Relaxed surfaces of SrCO3 (R-3c)

Miller indices refer to the conventional cell with roughly a = 5.2 Å, c = 18.4 Å. A slab's termination, or an adsorbate's site, needn't be the most stable one. Unless it was free, the lattice is the bulk crystal's, which may come from another functional.

A (10-14) slab (8 C, 24 O and 8 Sr atoms), relaxed in r2SCAN with the first 20 atoms held:
40
Lattice="5.205 0 0 0 8.5915 0 0 0 26.6567" pbc="T T F"
O 1.959 1.368 10.921
O 3.246 5.664 10.921
Sr 0 0 11.718
C 2.603 2.148 11.718
O 3.89 2.148 11.718
Sr 0 4.296 11.718
O 1.315 6.444 11.718
C 2.603 6.444 11.718
O 1.959 2.928 12.515
O 3.246 7.224 12.515
O 0.644 0.226 14.142
O 4.561 4.521 14.142
C 0 1.005 14.939
O 3.918 1.005 14.939
Sr 2.603 3.153 14.939
C 0 5.301 14.939
O 1.287 5.301 14.939
Sr 2.603 7.449 14.939
O 0.644 1.785 15.736
O 4.561 6.081 15.736
O 1.118 2.726 7.968
O 4.087 7.022 7.968
O 4.075 2.847 8.206
O 1.13 7.143 8.206
Sr 2.569 0.752 8.548
C 0.063 3.247 8.467
Sr 2.636 5.048 8.548
C 5.142 7.543 8.467
O 0.204 4.284 9.256
O 5.001 8.58 9.256
O 2.806 3.165 17.401
O 2.399 7.461 17.401
Sr 0.033 2.401 18.108
Sr 5.172 6.697 18.108
C 2.665 4.202 18.19
C 2.54 8.498 18.19
O 3.733 0.307 18.45
O 1.472 4.602 18.45
O 1.485 0.427 18.689
O 3.721 4.723 18.689

A (10-17) slab (20 C, 60 O and 20 Sr atoms), relaxed in r2SCAN with the first 34 atoms held:
100
Lattice="10.41 0 0 -2.6025 12.1786 0 0 0 26.7618" pbc="T T F"
C 0 2.321 11.677
O 3.918 2.321 11.677
C 5.205 2.321 11.677
O 9.123 2.321 11.677
Sr 2.603 0.25 12.245
Sr 7.808 0.25 12.245
O 0.644 3.284 12.239
O 5.849 3.284 12.239
O 1.959 9.394 12.251
O 7.164 9.394 12.251
O -1.315 10.357 12.813
C 2.603 10.357 12.813
O 3.89 10.357 12.813
C 7.808 10.357 12.813
O 3.246 5.251 13.387
O 8.451 5.251 13.387
Sr 0 8.286 13.381
Sr 5.205 8.286 13.381
O 1.959 11.32 13.375
O 7.164 11.32 13.375
O 1.315 6.214 13.949
C 2.603 6.214 13.949
O 6.52 6.214 13.949
C 7.808 6.214 13.949
O 1.959 1.109 14.523
O 7.164 1.109 14.523
Sr 0 4.143 14.517
Sr 5.205 4.143 14.517
O 3.246 7.177 14.511
O 8.451 7.177 14.511
C 2.603 2.071 15.085
O 3.89 2.071 15.085
C 7.808 2.071 15.085
O 9.095 2.071 15.085
O 1.44 1.772 7.799
O 9.066 1.591 7.879
O 6.845 1.465 8.058
Sr -0.139 3.682 8.058
C 7.915 2.075 8.261
C 2.442 2.406 8.334
O 3.6 1.94 8.375
O 6.293 9.963 8.724
O 7.961 3.253 8.831
O 2.159 3.589 8.834
Sr 5.107 0.196 9.004
O 1.18 9.917 9.031
Sr -2.432 12.144 8.953
O -1.069 9.895 9.147
O 4.128 10.337 9.231
C 5.377 10.632 9.325
C 0.068 10.447 9.368
O -0.54 5.395 9.873
O 0.081 11.63 9.913
O 5.74 11.644 10.043
O 4.113 6.106 10.113
Sr 2.802 8.41 10.071
Sr 7.624 8.38 10.066
O 6.363 6.162 10.183
C 5.211 6.672 10.408
C -0.06 6.378 10.565
O 1.21 6.543 10.662
O 5.165 7.872 10.933
Sr 7.791 4.331 11.033
O 5.835 1.333 11.146
O 0.64 1.366 11.088
Sr 2.618 4.382 11.065
O -0.869 7.182 11.168
O 1.972 3.059 15.616
O 6.074 9.389 15.594
Sr 5.189 0.01 15.697
Sr 0.017 0.061 15.729
O 7.168 3.027 15.673
O 0.04 8.699 15.829
O 3.995 10.028 16.099
C 5.265 10.193 16.197
C -0.006 9.899 16.354
O -1.158 10.409 16.579
O 1.092 10.465 16.648
O -0.535 4.927 16.719
Sr 2.403 8.161 16.691
Sr 7.991 8.192 16.696
O 5.124 4.941 16.849
O 5.745 11.176 16.889
C -0.172 5.939 17.437
C 5.137 6.124 17.394
O 1.077 6.235 17.531
O 6.274 6.676 17.615
O 4.025 6.654 17.731
Sr 2.701 4.197 17.757
Sr 7.637 4.427 17.809
O 5.649 0.804 17.928
O -0.153 1.14 17.931
O -1.088 6.609 18.038
C 5.366 1.987 18.428
O 4.208 2.453 18.387
C -0.107 2.318 18.501
Sr 7.946 0.711 18.704
O 0.963 2.928 18.704
O 9.152 2.801 18.883
O 6.368 2.621 18.962
